Relaxed structures from a DFT study of these cases:
- the reaction MoCl5 → MoCl4* + Cl* on amorphous SiO2 with 4.1 OH per nm²
- the reaction O-H* + MoCl5 → O-MoCl4* + HCl on amorphous SiO2 with 4.1 OH per nm²
- MoCl5 adsorbed on amorphous SiO2 with 4.1 OH per nm²

They can include metastable forms and reference structures, such as a clean host or a free molecule. Learned potentials proposed many of the starting structures, and made any amorphous part.

A slab (Cl5H12MoO60Si29, net moment 1 μB), relaxed in r2SCAN+rVV10 with the first 34 atoms held:
107
Lattice="12.0481 0 0 -0.1842 12.0409 0 0 0 30" pbc="T T F"
H 6.495 8.504 6
H 1.397 2.37 6.221
H 5.891 4.253 6.189
H 11.44 11.547 6.236
O 0.269 11.59 6.618
O 0.771 2.226 6.933
O 8.161 3.645 7.092
H 10.634 4.226 7.212
Si 6.606 3.958 7.436
Si 6.571 8.685 7.449
Si 0.771 0.764 7.654
O 7.192 10.182 7.744
H 2.94 4.14 7.884
Si 9.444 3.98 8.027
O 5.941 2.668 8.148
O 7.549 7.546 8.092
O 5.076 8.57 8.086
O 2.237 0.405 8.21
O 6.488 5.182 8.481
O 9.145 0.083 8.704
O 11.695 0.874 8.784
O 9.067 5.368 8.81
O 3.884 10.753 8.875
O 9.703 2.679 8.951
Si 7.654 6.183 8.968
Si 7.948 10.878 9
Si 3.326 0.06 9.346
Si 10.2 1.178 9.301
Si 4.285 9.267 9.312
O 8.806 9.659 9.647
O 2.968 8.441 9.835
O 6.863 11.426 10.101
O 5.329 9.28 10.562
O 2.308 11.819 10.685
Si 3.009 4.295 9.331
O 3.002 5.891 9.461
O 4.473 1.165 9.662
Si 5.362 2.519 9.667
O 4.381 3.75 9.987
O 1.805 3.589 10.157
O 7.311 6.429 10.529
Si 2.849 7.021 10.575
O 6.533 2.641 10.8
O 10.341 1.089 10.903
Si 9.202 9.474 11.214
O 1.41 6.789 11.29
O 10.691 9.987 11.495
O 11.731 3.265 11.554
O 4.138 7.027 11.574
Si 1.299 3.306 11.673
O 8.996 7.962 11.716
Si 7.105 11.484 11.706
O 9.05 3.171 11.8
Si 10.461 2.346 11.93
Si 4.959 8.401 11.912
O 7.935 0.867 12.044
Si 7.607 2.443 11.999
Si 7.649 7.086 11.957
Si 2.017 0.279 12.144
O 8.193 10.371 12.102
O 1.955 1.912 12.22
O 0.344 11.774 12.369
O 6.405 7.997 12.498
O 1.694 4.569 12.646
O 5.87 11.293 12.734
Si 1.182 6.117 12.754
O 3.961 9.253 12.848
Si 11.437 10.565 12.808
O 7.933 6.02 13.132
O 2.776 11.623 13.268
O 10.752 1.801 13.412
O 11.718 6.138 13.358
O 0.237 9.3 13.351
O 7.106 2.776 13.513
O 1.967 7.164 13.731
O 10.382 11.213 13.876
Si 3.368 10.273 13.959
Si 1.175 8.453 14.371
Si 5.956 11.245 14.386
Si 10.32 0.675 14.491
H 8.028 10.395 14.557
Si 8.264 6.371 14.691
O 9.701 7.135 14.738
O 8.749 0.969 14.763
Si 7.374 1.817 14.81
O 6.217 0.717 14.932
Si 11.211 6.601 14.852
O 2.281 9.499 14.885
O 7.133 10.242 14.882
O 4.574 10.658 14.944
H 7.019 8.183 15.219
O 7.122 7.239 15.405
O 0.149 7.767 15.43
O 8.442 4.949 15.48
O 11.182 0.766 15.841
H 7.628 3.728 15.91
O 11.154 5.329 15.865
H 9.287 4.851 15.959
O 7.297 2.796 16.124
H 11.895 5.082 16.419
H 10.853 1.326 16.558
Cl 8.02 0.292 17.736
Cl 9.774 2.961 17.874
Cl 5.286 1.848 18.246
Mo 7.488 2.445 18.346
Cl 7.01 4.678 18.37
Cl 7.747 2.268 20.544

A slab (Cl5H12MoO60Si29, net moment 1 μB), relaxed in r2SCAN+rVV10 with the first 34 atoms held:
107
Lattice="12.0481 0 0 -0.1842 12.0409 0 0 0 30" pbc="T T F"
H 6.495 8.504 6
H 1.397 2.37 6.221
H 5.891 4.253 6.189
H 11.44 11.547 6.236
O 0.269 11.59 6.618
O 0.771 2.226 6.933
O 8.161 3.645 7.092
H 10.634 4.226 7.212
Si 6.606 3.958 7.436
Si 6.571 8.685 7.449
Si 0.771 0.764 7.654
O 7.192 10.182 7.744
H 2.94 4.14 7.884
Si 9.444 3.98 8.027
O 5.941 2.668 8.148
O 7.549 7.546 8.092
O 5.076 8.57 8.086
O 2.237 0.405 8.21
O 6.488 5.182 8.481
O 9.145 0.083 8.704
O 11.695 0.874 8.784
O 9.067 5.368 8.81
O 3.884 10.753 8.875
O 9.703 2.679 8.951
Si 7.654 6.183 8.968
Si 7.948 10.878 9
Si 3.326 0.06 9.346
Si 10.2 1.178 9.301
Si 4.285 9.267 9.312
O 8.806 9.659 9.647
O 2.968 8.441 9.835
O 6.863 11.426 10.101
O 5.329 9.28 10.562
O 2.308 11.819 10.685
Si 3.012 4.289 9.329
O 2.993 5.884 9.473
O 4.47 1.165 9.659
Si 5.365 2.515 9.67
O 4.385 3.749 9.99
O 1.804 3.567 10.137
O 7.315 6.418 10.534
Si 2.842 7.024 10.575
O 6.526 2.618 10.814
O 10.349 1.094 10.902
Si 9.197 9.467 11.214
O 1.394 6.819 11.28
O 11.727 3.279 11.541
O 10.685 9.986 11.496
O 4.128 7.027 11.58
Si 1.294 3.307 11.655
O 8.997 7.954 11.714
Si 7.108 11.484 11.705
O 9.04 3.178 11.77
Si 10.452 2.364 11.912
Si 4.957 8.401 11.911
O 7.964 0.855 12.046
Si 7.611 2.429 12.009
Si 7.652 7.078 11.964
Si 2.006 0.282 12.142
O 8.177 10.353 12.1
O 1.948 1.917 12.215
O 0.328 11.787 12.37
O 6.401 7.989 12.493
O 1.695 4.59 12.599
Si 1.167 6.131 12.735
O 5.864 11.311 12.724
O 3.964 9.256 12.849
Si 11.422 10.575 12.808
O 7.932 6.034 13.16
O 11.706 6.145 13.341
O 2.76 11.622 13.269
O 10.727 1.838 13.405
O 0.236 9.321 13.357
O 7.137 2.758 13.521
O 1.958 7.165 13.724
O 10.341 11.22 13.856
Si 3.367 10.277 13.958
Cl 4.466 4.675 14.416
Si 1.168 8.457 14.369
Si 5.96 11.263 14.375
Si 10.328 0.69 14.473
H 8.024 10.393 14.523
Si 8.242 6.427 14.721
O 8.785 0.987 14.849
Si 11.194 6.603 14.838
O 9.695 7.171 14.75
O 6.252 0.715 14.942
Si 7.395 1.853 14.877
O 2.287 9.491 14.886
O 7.132 10.24 14.857
O 4.574 10.677 14.936
H 7.012 8.282 15.151
O 7.098 7.342 15.371
O 0.135 7.769 15.416
Cl 1.686 3.334 15.603
O 8.38 5.064 15.601
O 11.314 0.738 15.749
O 11.133 5.315 15.832
H 11.932 4.775 15.936
H 9.29 4.906 15.907
H 11.665 1.576 16.055
H 7.53 3.695 16.082
O 7.231 2.768 16.176
Mo 3.665 4.37 16.447
Cl 2.302 5.961 17.257
Cl 5.408 5.389 17.48
Cl 4.026 2.505 17.6

A slab (Cl5H12MoO60Si29, net moment 1 μB), relaxed in r2SCAN+rVV10 with the first 34 atoms held:
107
Lattice="12.0481 0 0 -0.1842 12.0409 0 0 0 30" pbc="T T F"
H 6.495 8.504 6
H 1.397 2.37 6.221
H 5.891 4.253 6.189
H 11.44 11.547 6.236
O 0.269 11.59 6.618
O 0.771 2.226 6.933
O 8.161 3.645 7.092
H 10.634 4.226 7.212
Si 6.606 3.958 7.436
Si 6.571 8.685 7.449
Si 0.771 0.764 7.654
O 7.192 10.182 7.744
H 2.94 4.14 7.884
Si 9.444 3.98 8.027
O 5.941 2.668 8.148
O 7.549 7.546 8.092
O 5.076 8.57 8.086
O 2.237 0.405 8.21
O 6.488 5.182 8.481
O 9.145 0.083 8.704
O 11.695 0.874 8.784
O 9.067 5.368 8.81
O 3.884 10.753 8.875
O 9.703 2.679 8.951
Si 7.654 6.183 8.968
Si 7.948 10.878 9
Si 3.326 0.06 9.346
Si 10.2 1.178 9.301
Si 4.285 9.267 9.312
O 8.806 9.659 9.647
O 2.968 8.441 9.835
O 6.863 11.426 10.101
O 5.329 9.28 10.562
O 2.308 11.819 10.685
Si 3.012 4.289 9.329
O 2.992 5.883 9.474
O 4.47 1.165 9.66
Si 5.366 2.515 9.67
O 4.385 3.749 9.99
O 1.805 3.565 10.134
O 7.315 6.418 10.534
Si 2.841 7.024 10.575
O 6.526 2.618 10.814
O 10.35 1.095 10.902
Si 9.196 9.468 11.215
O 1.391 6.821 11.278
O 11.726 3.281 11.537
O 10.682 9.99 11.499
O 4.127 7.027 11.579
Si 1.294 3.308 11.652
O 8.997 7.953 11.714
Si 7.107 11.484 11.705
O 9.04 3.178 11.771
Si 10.452 2.366 11.911
Si 4.957 8.401 11.91
O 7.965 0.854 12.044
Si 7.611 2.428 12.01
Si 7.651 7.078 11.964
Si 2.006 0.282 12.141
O 8.174 10.351 12.101
O 1.946 1.918 12.214
O 0.328 11.787 12.372
O 6.4 7.988 12.493
O 1.694 4.591 12.595
Si 1.164 6.132 12.734
O 5.863 11.312 12.724
O 3.963 9.256 12.848
Si 11.418 10.577 12.812
O 7.931 6.033 13.16
O 11.704 6.143 13.341
O 2.76 11.622 13.269
O 10.732 1.842 13.404
O 0.23 9.322 13.362
O 7.137 2.754 13.523
O 1.956 7.167 13.722
O 10.341 11.226 13.86
Si 3.366 10.276 13.957
Cl 4.447 4.64 14.408
Si 1.165 8.456 14.369
Si 5.958 11.262 14.376
Si 10.331 0.7 14.478
H 8.022 10.394 14.525
Si 8.241 6.424 14.721
O 8.783 0.979 14.846
Si 11.192 6.6 14.838
O 9.693 7.17 14.751
O 6.251 0.713 14.945
Si 7.396 1.849 14.879
O 2.285 9.491 14.885
O 7.13 10.237 14.856
O 4.572 10.675 14.936
H 7.01 8.278 15.152
O 7.096 7.338 15.372
O 0.135 7.764 15.418
Cl 1.659 3.299 15.569
O 8.378 5.061 15.601
O 11.295 0.785 15.767
O 11.126 5.312 15.831
H 11.849 1.558 15.899
H 11.916 4.758 15.929
H 9.289 4.9 15.904
H 7.531 3.691 16.083
O 7.231 2.764 16.177
Mo 3.646 4.319 16.437
Cl 2.283 5.905 17.251
Cl 5.389 5.33 17.473
Cl 3.992 2.444 17.574

A slab (Cl5H12MoO60Si29, net moment 1 μB), relaxed in r2SCAN+rVV10 with the first 34 atoms held:
107
Lattice="12.0481 0 0 -0.1842 12.0409 0 0 0 30" pbc="T T F"
H 6.495 8.504 6
H 1.397 2.37 6.221
H 5.891 4.253 6.189
H 11.44 11.547 6.236
O 0.269 11.59 6.618
O 0.771 2.226 6.933
O 8.161 3.645 7.092
H 10.634 4.226 7.212
Si 6.606 3.958 7.436
Si 6.571 8.685 7.449
Si 0.771 0.764 7.654
O 7.192 10.182 7.744
H 2.94 4.14 7.884
Si 9.444 3.98 8.027
O 5.941 2.668 8.148
O 7.549 7.546 8.092
O 5.076 8.57 8.086
O 2.237 0.405 8.21
O 6.488 5.182 8.481
O 9.145 0.083 8.704
O 11.695 0.874 8.784
O 9.067 5.368 8.81
O 3.884 10.753 8.875
O 9.703 2.679 8.951
Si 7.654 6.183 8.968
Si 7.948 10.878 9
Si 3.326 0.06 9.346
Si 10.2 1.178 9.301
Si 4.285 9.267 9.312
O 8.806 9.659 9.647
O 2.968 8.441 9.835
O 6.863 11.426 10.101
O 5.329 9.28 10.562
O 2.308 11.819 10.685
Si 3.014 4.293 9.335
O 3.003 5.888 9.476
O 4.474 1.163 9.661
Si 5.371 2.512 9.673
O 4.388 3.745 9.99
O 1.806 3.59 10.161
O 7.317 6.421 10.533
Si 2.849 7.024 10.583
O 6.539 2.609 10.815
O 10.358 1.092 10.903
Si 9.203 9.458 11.204
O 1.409 6.808 11.301
O 10.701 9.975 11.442
O 11.738 3.267 11.582
O 4.137 7.033 11.582
Si 1.308 3.316 11.683
O 9.005 7.95 11.71
Si 7.115 11.484 11.703
O 9.057 3.164 11.801
Si 10.466 2.348 11.931
Si 4.964 8.405 11.914
O 7.984 0.848 12.047
Si 7.618 2.422 12.02
Si 7.653 7.077 11.964
Si 2.02 0.292 12.141
O 8.194 10.354 12.1
O 1.968 1.922 12.22
O 0.333 11.802 12.359
O 6.415 8.007 12.487
O 1.695 4.588 12.643
Si 11.455 10.553 12.741
O 5.875 11.318 12.726
Si 1.175 6.131 12.765
O 3.973 9.264 12.853
O 7.927 6.038 13.16
O 0.293 9.323 13.285
O 2.769 11.628 13.264
O 10.745 1.779 13.42
O 11.709 6.168 13.363
O 7.144 2.737 13.532
O 1.97 7.167 13.746
O 10.353 11.156 13.808
Si 3.379 10.288 13.958
H 7.958 10.242 14.3
Si 10.285 0.614 14.422
Si 1.186 8.471 14.351
Si 5.97 11.26 14.379
Si 8.23 6.454 14.72
O 9.664 7.247 14.71
Si 11.163 6.678 14.835
O 7.148 10.226 14.825
O 8.795 0.965 14.869
Si 7.4 1.853 14.899
O 2.286 9.516 14.881
O 4.58 10.687 14.941
O 6.277 0.7 14.967
H 6.991 8.298 15.17
O 7.073 7.353 15.367
O 0.105 7.86 15.389
Cl 1.039 3.147 15.591
O 8.398 5.099 15.602
O 11.288 0.544 15.757
H 11.514 11.713 15.839
H 11.774 4.768 15.898
H 9.313 4.977 15.921
O 11.081 5.453 15.888
H 7.566 3.707 16.076
O 7.291 2.774 16.189
Cl 1.971 0.269 16.69
Mo 0.343 1.74 17.37
Cl 10.38 2.796 17.357
Cl 11.559 0.205 18.855
Cl 1.521 2.84 18.89

A slab (Cl5H12MoO60Si29, net moment 1 μB), relaxed in r2SCAN+rVV10 with the first 34 atoms held:
107
Lattice="12.0481 0 0 -0.1842 12.0409 0 0 0 30" pbc="T T F"
H 6.495 8.504 6
H 1.397 2.37 6.221
H 5.891 4.253 6.189
H 11.44 11.547 6.236
O 0.269 11.59 6.618
O 0.771 2.226 6.933
O 8.161 3.645 7.092
H 10.634 4.226 7.212
Si 6.606 3.958 7.436
Si 6.571 8.685 7.449
Si 0.771 0.764 7.654
O 7.192 10.182 7.744
H 2.94 4.14 7.884
Si 9.444 3.98 8.027
O 5.941 2.668 8.148
O 7.549 7.546 8.092
O 5.076 8.57 8.086
O 2.237 0.405 8.21
O 6.488 5.182 8.481
O 9.145 0.083 8.704
O 11.695 0.874 8.784
O 9.067 5.368 8.81
O 3.884 10.753 8.875
O 9.703 2.679 8.951
Si 7.654 6.183 8.968
Si 7.948 10.878 9
Si 3.326 0.06 9.346
Si 10.2 1.178 9.301
Si 4.285 9.267 9.312
O 8.806 9.659 9.647
O 2.968 8.441 9.835
O 6.863 11.426 10.101
O 5.329 9.28 10.562
O 2.308 11.819 10.685
Si 2.951 4.285 9.345
O 3.004 5.88 9.49
Si 5.328 2.521 9.633
O 4.475 1.151 9.657
O 4.313 3.709 9.998
O 1.722 3.588 10.169
O 7.38 6.431 10.548
O 6.574 2.675 10.644
Si 2.888 7.023 10.6
O 10.299 1.086 10.91
Si 9.302 9.504 11.184
O 1.491 6.743 11.37
O 10.872 9.841 11.366
O 4.188 7.059 11.583
O 11.703 3.166 11.731
Si 1.276 3.258 11.703
O 9.044 8.022 11.734
Si 7.207 11.547 11.7
O 9.007 3.225 11.808
Si 7.523 2.551 11.93
Si 5.023 8.422 11.925
Si 10.356 2.308 11.976
Si 7.723 7.112 11.972
O 8.43 10.56 12.035
O 7.862 0.986 12.098
Si 2.027 0.248 12.156
O 1.946 1.869 12.223
O 0.356 11.7 12.418
O 6.482 8.04 12.473
Si 11.765 10.245 12.642
O 1.748 4.48 12.675
Si 1.3 6.038 12.826
O 6.019 11.254 12.762
O 0.842 9.131 12.929
O 4.106 9.287 12.921
O 8.026 6.111 13.195
O 6.75 3.051 13.253
O 2.832 11.633 13.252
O 11.838 6.105 13.415
O 10.389 1.676 13.471
O 2.184 6.996 13.821
Si 3.51 10.35 13.985
Si 1.464 8.397 14.266
Cl 10.522 10.317 14.284
Si 6.1 11.444 14.391
O 6.498 0.93 14.838
Si 6.911 2.484 14.77
Si 8.292 6.564 14.758
O 9.836 7.043 14.835
Si 11.388 6.649 14.911
O 2.464 9.495 14.896
O 7.316 10.511 14.923
O 4.676 10.916 14.939
Si 9.989 2.007 14.988
H 7.329 8.62 14.978
O 8.514 2.618 15.132
O 0.242 7.974 15.227
O 7.292 7.701 15.279
O 11.009 3.073 15.665
H 8.554 4.525 15.684
O 7.994 5.306 15.742
O 6.028 3.293 15.827
H 7.723 10.677 15.787
O 10.063 0.637 15.891
H 11.881 2.687 15.863
H 6.326 4.199 15.998
H 11.354 4.718 16.03
Cl 0.946 0.748 16.103
O 11.724 5.613 16.087
Mo 10.917 11.673 17.025
Cl 0.199 9.939 17.468
Cl 9.027 10.466 17.655
Cl 11.165 0.813 18.905

A slab (Cl5H12MoO60Si29, net moment 1 μB), relaxed in r2SCAN+rVV10 with the first 34 atoms held:
107
Lattice="12.0481 0 0 -0.1842 12.0409 0 0 0 30" pbc="T T F"
H 6.495 8.504 6
H 1.397 2.37 6.221
H 5.891 4.253 6.189
H 11.44 11.547 6.236
O 0.269 11.59 6.618
O 0.771 2.226 6.933
O 8.161 3.645 7.092
H 10.634 4.226 7.212
Si 6.606 3.958 7.436
Si 6.571 8.685 7.449
Si 0.771 0.764 7.654
O 7.192 10.182 7.744
H 2.94 4.14 7.884
Si 9.444 3.98 8.027
O 5.941 2.668 8.148
O 7.549 7.546 8.092
O 5.076 8.57 8.086
O 2.237 0.405 8.21
O 6.488 5.182 8.481
O 9.145 0.083 8.704
O 11.695 0.874 8.784
O 9.067 5.368 8.81
O 3.884 10.753 8.875
O 9.703 2.679 8.951
Si 7.654 6.183 8.968
Si 7.948 10.878 9
Si 3.326 0.06 9.346
Si 10.2 1.178 9.301
Si 4.285 9.267 9.312
O 8.806 9.659 9.647
O 2.968 8.441 9.835
O 6.863 11.426 10.101
O 5.329 9.28 10.562
O 2.308 11.819 10.685
Si 3.017 4.299 9.328
O 3.018 5.895 9.457
O 4.471 1.164 9.66
Si 5.365 2.514 9.67
O 4.384 3.747 9.989
O 1.805 3.601 10.149
O 7.322 6.419 10.536
Si 2.849 7.02 10.572
O 6.525 2.616 10.815
O 10.355 1.103 10.902
Si 9.197 9.471 11.214
O 1.405 6.778 11.276
O 11.723 3.298 11.538
O 10.681 10.003 11.498
O 4.132 7.029 11.579
Si 1.291 3.321 11.661
O 9.003 7.959 11.714
Si 7.111 11.492 11.704
O 9.036 3.186 11.775
Si 10.451 2.377 11.907
Si 4.962 8.4 11.911
O 7.978 0.859 12.034
Si 7.609 2.43 12.011
Si 7.658 7.08 11.966
Si 2.012 0.286 12.139
O 8.178 10.357 12.103
O 1.932 1.918 12.202
O 0.339 11.783 12.381
O 6.408 7.992 12.492
O 1.696 4.574 12.643
O 5.875 11.332 12.734
Si 1.188 6.125 12.753
O 3.973 9.264 12.847
Si 11.423 10.579 12.812
O 7.95 6.044 13.166
O 2.783 11.635 13.257
O 10.733 1.843 13.395
O 11.737 6.134 13.385
O 0.217 9.319 13.369
O 7.127 2.741 13.524
O 1.975 7.207 13.692
O 10.362 11.229 13.88
Si 3.382 10.29 13.951
Si 1.181 8.471 14.362
Si 5.975 11.262 14.384
Si 10.329 0.713 14.467
H 8.026 10.369 14.457
Cl 3.883 2.88 14.601
Si 8.269 6.437 14.724
O 9.725 7.176 14.748
O 8.781 0.975 14.835
O 7.154 10.236 14.847
Si 7.398 1.849 14.883
Si 11.223 6.612 14.872
O 2.284 9.524 14.877
O 4.59 10.667 14.937
O 6.27 0.7 14.986
H 7.033 8.288 15.146
O 7.136 7.356 15.388
O 0.177 7.776 15.436
O 8.406 5.072 15.604
O 11.311 0.958 15.726
H 9.309 4.924 15.935
O 11.129 5.358 15.906
H 7.571 3.702 16.053
Cl 2.491 5.177 16.121
O 7.273 2.777 16.18
H 11.922 4.964 16.288
H 11.417 0.292 16.406
Cl 2.621 0.751 16.495
Mo 2.987 2.992 16.666
Cl 0.948 3.049 17.714
Cl 4.61 3.157 18.1

A slab (H12O60Si29), relaxed in r2SCAN+rVV10 with the first 34 atoms held:
101
Lattice="12.0481 0 0 -0.1842 12.0409 0 0 0 30" pbc="T T F"
H 6.495 8.504 6
H 1.397 2.37 6.221
H 5.891 4.253 6.189
H 11.44 11.547 6.236
O 0.269 11.59 6.618
O 0.771 2.226 6.933
O 8.161 3.645 7.092
H 10.634 4.226 7.212
Si 6.606 3.958 7.436
Si 6.571 8.685 7.449
Si 0.771 0.764 7.654
O 7.192 10.182 7.744
H 2.94 4.14 7.884
Si 9.444 3.98 8.027
O 5.941 2.668 8.148
O 7.549 7.546 8.092
O 5.076 8.57 8.086
O 2.237 0.405 8.21
O 6.488 5.182 8.481
O 9.145 0.083 8.704
O 11.695 0.874 8.784
O 9.067 5.368 8.81
O 3.884 10.753 8.875
O 9.703 2.679 8.951
Si 7.654 6.183 8.968
Si 7.948 10.878 9
Si 3.326 0.06 9.346
Si 10.2 1.178 9.301
Si 4.285 9.267 9.312
O 8.806 9.659 9.647
O 2.968 8.441 9.835
O 6.863 11.426 10.101
O 5.329 9.28 10.562
O 2.308 11.819 10.685
Si 3.023 4.286 9.323
O 3.025 5.883 9.446
O 4.471 1.163 9.66
Si 5.363 2.513 9.663
O 4.391 3.748 9.991
O 1.82 3.552 10.126
O 7.339 6.414 10.539
Si 2.858 7.013 10.554
O 6.537 2.619 10.789
O 10.35 1.098 10.903
O 1.402 6.773 11.231
Si 9.173 9.485 11.224
O 11.757 3.268 11.538
O 10.642 10.044 11.52
Si 1.326 3.286 11.649
O 4.131 7.023 11.569
O 9.054 3.199 11.719
O 9.018 7.966 11.698
Si 7.085 11.506 11.707
Si 10.46 2.383 11.892
Si 4.98 8.38 11.913
Si 7.629 2.456 11.97
Si 7.699 7.061 11.977
Si 1.989 0.259 12.14
O 7.957 0.875 12.059
O 8.128 10.353 12.11
O 1.961 1.894 12.221
O 0.301 11.799 12.375
O 6.415 7.94 12.499
O 1.761 4.556 12.59
Si 1.177 6.082 12.681
O 5.821 11.386 12.716
Si 11.384 10.603 12.838
O 4.016 9.229 12.893
O 8.063 6.019 13.147
O 11.711 6.028 13.261
O 2.712 11.556 13.258
O 10.678 1.88 13.402
O 0.161 9.335 13.404
O 7.161 2.836 13.479
O 1.909 7.152 13.678
O 10.33 11.275 13.9
Si 3.333 10.23 13.97
Si 1.082 8.403 14.358
Si 5.877 11.372 14.368
Si 10.298 0.747 14.483
H 7.96 10.527 14.535
Si 8.349 6.445 14.715
Si 7.383 1.917 14.804
O 6.178 0.848 14.911
O 8.742 1.025 14.865
Si 11.429 6.188 14.88
O 8.336 8.052 14.863
H 7.524 8.566 14.95
O 2.244 9.418 14.872
O 7.075 10.423 14.904
O 4.507 10.754 14.941
O 9.864 6.014 15.108
O 0.044 7.63 15.354
O 0.101 4.985 15.709
O 7.276 5.763 15.695
O 11.257 0.873 15.777
H 7.231 4.798 15.769
O 7.336 2.99 16.026
H 11.466 1.757 16.087
H 0.972 5.162 16.065
H 7.457 2.672 16.923

A slab (Cl4H11MoO60Si29, net moment 1 μB), relaxed in r2SCAN+rVV10 with the first 34 atoms held:
105
Lattice="12.0481 0 0 -0.1842 12.0409 0 0 0 30" pbc="T T F"
H 6.495 8.504 6
H 1.397 2.37 6.221
H 5.891 4.253 6.189
H 11.44 11.547 6.236
O 0.269 11.59 6.618
O 0.771 2.226 6.933
O 8.161 3.645 7.092
H 10.634 4.226 7.212
Si 6.606 3.958 7.436
Si 6.571 8.685 7.449
Si 0.771 0.764 7.654
O 7.192 10.182 7.744
H 2.94 4.14 7.884
Si 9.444 3.98 8.027
O 5.941 2.668 8.148
O 7.549 7.546 8.092
O 5.076 8.57 8.086
O 2.237 0.405 8.21
O 6.488 5.182 8.481
O 9.145 0.083 8.704
O 11.695 0.874 8.784
O 9.067 5.368 8.81
O 3.884 10.753 8.875
O 9.703 2.679 8.951
Si 7.654 6.183 8.968
Si 7.948 10.878 9
Si 3.326 0.06 9.346
Si 10.2 1.178 9.301
Si 4.285 9.267 9.312
O 8.806 9.659 9.647
O 2.968 8.441 9.835
O 6.863 11.426 10.101
O 5.329 9.28 10.562
O 2.308 11.819 10.685
Si 3.023 4.289 9.325
O 3.022 5.885 9.458
O 4.47 1.165 9.66
Si 5.365 2.513 9.663
O 4.393 3.75 9.992
O 1.822 3.555 10.129
O 7.326 6.408 10.54
Si 2.847 7.017 10.563
O 6.539 2.625 10.787
O 10.365 1.1 10.901
O 1.393 6.776 11.244
Si 9.173 9.491 11.224
O 11.761 3.275 11.542
O 10.646 10.033 11.526
O 4.12 7.034 11.582
O 9.066 3.207 11.697
Si 1.329 3.291 11.653
O 9.012 7.965 11.686
Si 7.092 11.511 11.711
Si 10.467 2.384 11.891
Si 4.971 8.393 11.917
O 7.985 0.876 12.021
Si 7.647 2.452 11.954
Si 7.688 7.076 11.962
Si 1.988 0.265 12.137
O 8.12 10.345 12.106
O 1.966 1.899 12.221
O 0.301 11.8 12.356
O 6.406 7.942 12.506
O 1.762 4.561 12.595
Si 1.171 6.084 12.699
O 5.833 11.426 12.733
Si 11.4 10.597 12.836
O 4.026 9.246 12.906
O 8.051 6.053 13.158
O 11.708 6.023 13.292
O 2.705 11.563 13.258
O 10.672 1.884 13.402
O 0.19 9.336 13.396
O 7.198 2.828 13.464
O 1.912 7.154 13.687
O 10.367 11.27 13.907
Si 3.333 10.248 13.978
Cl 4.819 4.867 14.224
Si 1.093 8.405 14.373
Si 5.873 11.439 14.387
Si 10.307 0.74 14.479
Si 8.38 6.536 14.689
O 8.731 0.953 14.818
Si 7.426 1.945 14.825
O 8.426 8.131 14.837
H 7.681 8.752 14.793
O 6.186 0.908 14.938
Si 11.429 6.193 14.914
O 2.257 9.422 14.883
O 7.076 10.486 14.931
O 4.505 10.798 14.938
H 7.955 10.883 14.929
O 9.846 6.034 15.139
O 0.035 7.646 15.359
O 7.257 5.784 15.626
O 11.244 0.873 15.785
O 0.067 4.992 15.754
H 7.618 3.884 15.935
O 7.483 2.938 16.084
H 0.962 5.129 16.085
Mo 5.391 5.848 16.134
H 11.332 1.734 16.199
Cl 5.432 8.068 16.203
Cl 3.129 5.917 16.762
Cl 5.879 4.891 18.084

A slab (Cl4H11MoO60Si29, net moment 1 μB), relaxed in r2SCAN+rVV10 with the first 34 atoms held:
105
Lattice="12.0481 0 0 -0.1842 12.0409 0 0 0 30" pbc="T T F"
H 6.495 8.504 6
H 1.397 2.37 6.221
H 5.891 4.253 6.189
H 11.44 11.547 6.236
O 0.269 11.59 6.618
O 0.771 2.226 6.933
O 8.161 3.645 7.092
H 10.634 4.226 7.212
Si 6.606 3.958 7.436
Si 6.571 8.685 7.449
Si 0.771 0.764 7.654
O 7.192 10.182 7.744
H 2.94 4.14 7.884
Si 9.444 3.98 8.027
O 5.941 2.668 8.148
O 7.549 7.546 8.092
O 5.076 8.57 8.086
O 2.237 0.405 8.21
O 6.488 5.182 8.481
O 9.145 0.083 8.704
O 11.695 0.874 8.784
O 9.067 5.368 8.81
O 3.884 10.753 8.875
O 9.703 2.679 8.951
Si 7.654 6.183 8.968
Si 7.948 10.878 9
Si 3.326 0.06 9.346
Si 10.2 1.178 9.301
Si 4.285 9.267 9.312
O 8.806 9.659 9.647
O 2.968 8.441 9.835
O 6.863 11.426 10.101
O 5.329 9.28 10.562
O 2.308 11.819 10.685
Si 3.027 4.289 9.323
O 3.024 5.885 9.442
O 4.469 1.164 9.658
Si 5.361 2.513 9.66
O 4.398 3.752 9.99
O 1.828 3.553 10.129
O 7.338 6.407 10.542
Si 2.856 7.013 10.553
O 6.543 2.605 10.775
O 10.356 1.1 10.903
O 1.401 6.77 11.231
Si 9.176 9.493 11.225
O 11.764 3.274 11.529
O 10.638 10.056 11.546
O 4.134 7.025 11.56
O 9.058 3.206 11.685
Si 1.334 3.291 11.652
O 9.02 7.969 11.692
Si 7.086 11.507 11.706
Si 10.465 2.395 11.881
Si 7.641 2.452 11.947
Si 4.977 8.38 11.915
Si 7.695 7.073 11.965
Si 1.995 0.26 12.144
O 7.969 0.871 12.063
O 8.121 10.348 12.108
O 1.962 1.895 12.22
O 0.306 11.801 12.399
O 6.42 7.946 12.501
O 1.759 4.562 12.592
Si 1.185 6.089 12.69
O 5.821 11.39 12.712
O 4.02 9.229 12.897
Si 11.367 10.626 12.87
O 8.085 6.048 13.154
O 11.723 6.023 13.291
O 2.727 11.558 13.255
O 10.66 1.917 13.401
O 7.189 2.846 13.452
O 0.117 9.356 13.468
O 1.902 7.184 13.667
O 10.299 11.325 13.909
Si 3.342 10.233 13.974
Cl 4.923 4.991 14.071
Si 1.08 8.417 14.379
Si 5.885 11.38 14.363
Si 10.302 0.8 14.504
H 8.002 10.656 14.618
Si 8.426 6.495 14.683
Si 7.373 1.951 14.786
O 6.197 0.859 14.893
O 8.759 1.117 14.94
Si 11.469 6.176 14.915
O 8.391 8.083 14.896
H 7.604 8.648 14.879
O 2.246 9.434 14.876
O 7.102 10.441 14.889
O 4.526 10.75 14.94
O 9.888 6.015 15.144
O 0.068 7.619 15.386
O 7.321 5.754 15.648
O 0.111 4.961 15.738
O 11.294 0.901 15.769
O 7.223 3.078 15.977
H 11.493 1.767 16.131
H 1.006 5.083 16.065
Mo 5.787 4.961 16.24
Cl 4.295 3.268 16.696
Cl 4.547 6.764 16.775
H 7.406 2.843 16.897
Cl 6.622 4.751 18.417
